Relaxed surfaces of Na4TeO5 (P-1)

Miller indices refer to the conventional cell with roughly a = 5.7 Å, b = 8.7 Å, c = 5.7 Å, alpha = 102.6°, beta = 99.6°, gamma = 109.1°. A slab's termination, or an adsorbate's site, needn't be the most stable one. Unless it was free, the lattice is the bulk crystal's, which may come from another functional.

A (11-1) slab (24 Na, 30 O and 6 Te atoms), relaxed in r2SCAN+rVV10:
60
Lattice="7.0802 0 0 -0.011 9.1922 0 0 0 25.1307" pbc="T T F"
Na 5.872 1.222 7.356
Na 5.957 5.822 7.442
O 5.592 3.529 7.49
O 6.079 8.18 7.807
O 3.807 1.64 8.074
O 3.834 5.426 8.168
Na 3.748 7.96 8.206
Te 3.919 3.523 8.391
O 2.048 3.525 8.775
Na 1.795 1.185 8.87
O 1.493 8.083 9.063
Na 1.855 5.792 9.167
Na 6.872 3.516 9.481
Te 6.729 8.04 9.575
O 6.779 6.13 9.699
O 6.808 0.91 9.828
O 4.568 3.462 10.144
O 4.918 8.064 10.244
Na 4.496 1.14 10.342
Na 4.641 5.761 10.45
Na 2.594 8.037 11.139
O 2.178 1.102 11.19
Na 2.491 3.431 11.168
O 2.585 5.778 11.533
O 0.28 8.27 11.561
O 0.315 3.031 11.694
Te 0.356 1.127 11.798
Na 0.265 5.623 11.888
O 5.605 1.079 12.364
Na 5.312 3.375 12.565
Na 5.306 7.971 12.565
O 5.019 5.671 12.767
Na 3.279 1.126 13.242
Te 3.187 5.623 13.333
O 3.229 3.719 13.436
O 0.958 0.971 13.598
O 3.253 7.672 13.57
O 1.366 5.648 13.941
Na 1.053 3.319 13.963
Na 0.938 7.905 13.992
Na 5.982 0.989 14.68
Na 6.128 5.61 14.789
O 5.694 7.877 14.886
O 6.056 3.287 14.987
O 3.815 5.839 15.303
O 3.845 0.619 15.432
Te 3.884 7.902 15.556
Na 3.752 3.233 15.65
Na 1.689 0.958 15.964
O 2.04 7.859 16.068
Na 1.748 5.564 16.261
O 1.495 3.224 16.356
Te 6.704 3.227 16.74
Na 6.865 7.982 16.925
O 6.79 1.324 16.963
O 6.816 5.11 17.057
O 4.534 7.762 17.324
O 5.032 3.221 17.641
Na 4.667 0.928 17.689
Na 4.751 5.527 17.775

A (011) slab (24 Na, 30 O and 6 Te atoms), relaxed in r2SCAN+rVV10:
60
Lattice="5.6632 0 0 1.5332 10.9524 0 0 0 27.2631" pbc="T T F"
Na 6.287 5.626 7.463
O 2.562 4.585 8.015
Na 4.306 3.075 8.309
O 1.849 7.121 8.446
O 0.401 1.611 8.919
Na 2.361 0.453 9.108
O 4.869 5.146 9.157
Te 3.146 5.987 9.187
O 5.91 10.517 9.608
Na 1.527 3.37 9.742
Na 1.911 8.965 9.667
O 3.931 7.488 10.048
O 3.566 2.062 10.251
Te 5.169 1.03 10.483
Na 5.984 6.612 10.595
O 2.306 5.297 10.721
O 2.626 10.753 11.06
Na 4.773 9.361 11.198
Na 4.206 3.974 11.361
O 5.967 2.448 11.51
O 1.189 8.49 11.85
Na 2.368 1.536 12.15
Na 3.047 6.973 12.164
O 4.505 0.196 12.285
Na 1.275 4.408 12.789
O 4.936 5.535 12.833
Te 1.948 9.943 12.852
O 3.561 8.981 13.11
O 3.28 3.451 13.471
Na 5.054 1.972 13.632
Na 5.82 7.448 13.632
O 1.164 0.493 13.792
O 2.416 5.915 14.153
Te 4.029 4.953 14.411
O 6.704 9.361 14.43
Na 4.702 10.487 14.474
O 5.602 3.747 14.978
Na 2.076 2.407 15.113
Na 2.93 7.923 15.099
O 4.788 6.406 15.413
O 4.14 1.495 15.753
Na 1.771 10.922 15.902
Na 1.204 5.534 16.065
O 3.352 4.143 16.203
O 3.671 9.598 16.542
Na 5.657 8.284 16.668
Te 4.938 2.913 16.78
O 0.878 1.881 17.012
O 2.046 7.408 17.215
Na 2.917 0.573 17.521
Na 4.066 5.93 17.596
O 5.731 4.378 17.655
Te 2.831 8.908 18.076
O 6.772 9.75 18.106
Na 2.083 3.49 18.155
O 4.043 2.332 18.344
O 4.128 7.774 18.817
Na 0.138 0.868 18.954
O 3.415 10.31 19.248
Na 5.353 9.27 19.8

A (001) slab (32 Na, 40 O and 8 Te atoms), relaxed in r2SCAN+rVV10:
80
Lattice="8.4579 0 0 -3.6859 10.7099 0 0 0 25.368" pbc="T T F"
Na 4.09 10.326 7.366
O 0.124 1.501 7.981
Na 0.352 3.768 7.997
O -1.687 6.841 8.045
Na -1.324 9.052 8.111
O 2.695 0.584 8.344
O 0.863 5.909 8.424
Na 3.559 2.825 8.524
Na 1.674 8.073 8.61
Na 4.78 7.053 8.933
O 2.562 10.259 8.943
Na 6.635 1.947 9.03
O 4.376 4.871 9.048
O -3.219 9.748 9.318
Te 1.229 1.001 9.459
O -1.368 4.354 9.47
Te -0.637 6.313 9.507
O 1.615 2.837 9.76
O -0.198 8.16 9.842
Na 4.247 0.103 9.979
Na 2.356 5.305 10.003
O 4.974 2.592 10.342
O 3.183 7.975 10.27
Te 3.556 9.817 10.542
O 7.966 1.034 10.637
Te 5.376 4.451 10.593
O 6.101 6.391 10.71
O 2.195 0.472 11.028
O 0.356 5.82 11.096
Na 0.008 3.533 11.224
Na -1.831 8.874 11.186
Na 2.987 2.656 11.622
O 2.055 10.256 11.628
O 3.877 4.905 11.706
Na 1.154 7.995 11.652
O 6.425 4.011 12.148
O 4.61 9.387 12.08
Na 4.201 7.103 12.22
Na 5.953 1.748 12.301
Na 0.554 0.85 12.666
Na -1.279 6.179 12.702
Na 1.779 5.281 13.067
Na -0.154 10.636 13.148
O 1.307 3.018 13.22
O -0.563 8.352 13.288
O 3.856 2.124 13.662
Na 4.745 4.373 13.746
O 1.991 7.483 13.74
Na 2.892 9.743 13.716
Na -0.734 3.496 14.144
Na -2.58 8.865 14.182
O 7.376 1.208 14.272
O 5.537 6.557 14.34
O 1.631 0.638 14.658
O -0.233 5.995 14.731
Te 2.356 2.578 14.775
Te 0.491 7.922 14.826
O 2.758 4.437 15.026
O 0.864 9.763 15.098
Na 5.376 1.724 15.365
Na 3.485 6.926 15.389
O 4.244 9.579 15.526
O 6.118 4.192 15.608
Te -0.088 0.716 15.861
O 0.643 2.675 15.898
Te -1.955 6.028 15.909
O -1.193 7.991 16.05
O 3.357 2.158 16.32
Na 1.097 5.081 16.338
O 1.485 7.48 16.425
Na -0.733 10.685 16.435
Na 4.174 4.204 16.844
Na 2.372 9.666 16.758
O 6.87 1.12 16.944
O 5.038 6.445 17.024
O 0.962 0.188 17.323
Na 5.371 8.686 17.257
Na -1.077 3.261 17.371
O -0.85 5.528 17.387
Na -0.043 7.413 18.002
